Relaxed structures from a DFT study of gaseous InMe(SH); name: methyl(sulfanyl)indium

They can include metastable forms and fragments. An ion may have rearranged or come apart. Learned potentials proposed many of the starting structures.

The neutral form of InMe(SH) (1 C, 4 H, 1 In and 1 S atoms, doublet), relaxed in ωB97X-D3(BJ):
7
pbc="F F F"
In -0.907 -0.372 0.481
C 0.006 0.786 -1.125
H 0.668 1.526 -0.672
H 0.594 0.103 -1.741
H -0.746 1.282 -1.737
S 0.66 -1.373 2.015
H -0.275 -1.952 2.778

The cation of InMe(SH) (1 C, 4 H, 1 In and 1 S atoms, charge +1, singlet), relaxed in ωB97X-D3(BJ):
7
pbc="F F F"
In 0.24 -0.312 0.57
C 0 0.813 -1.168
H 0.657 1.681 -1.11
H 0.263 0.191 -2.023
H -1.041 1.13 -1.231
S 0.572 -1.52 2.483
H -0.692 -1.983 2.479

The anion of InMe(SH) (1 C, 4 H, 1 In and 1 S atoms, charge -1, singlet), relaxed in ωB97X-D3(BJ):
7
pbc="F F F"
In -0.941 -0.364 1.079
C 1.2 -0.127 0.363
H 1.37 -0.754 -0.522
H 1.379 0.915 0.067
H 1.934 -0.402 1.13
S -1.823 0.42 -1.214
H -3.12 0.312 -0.903
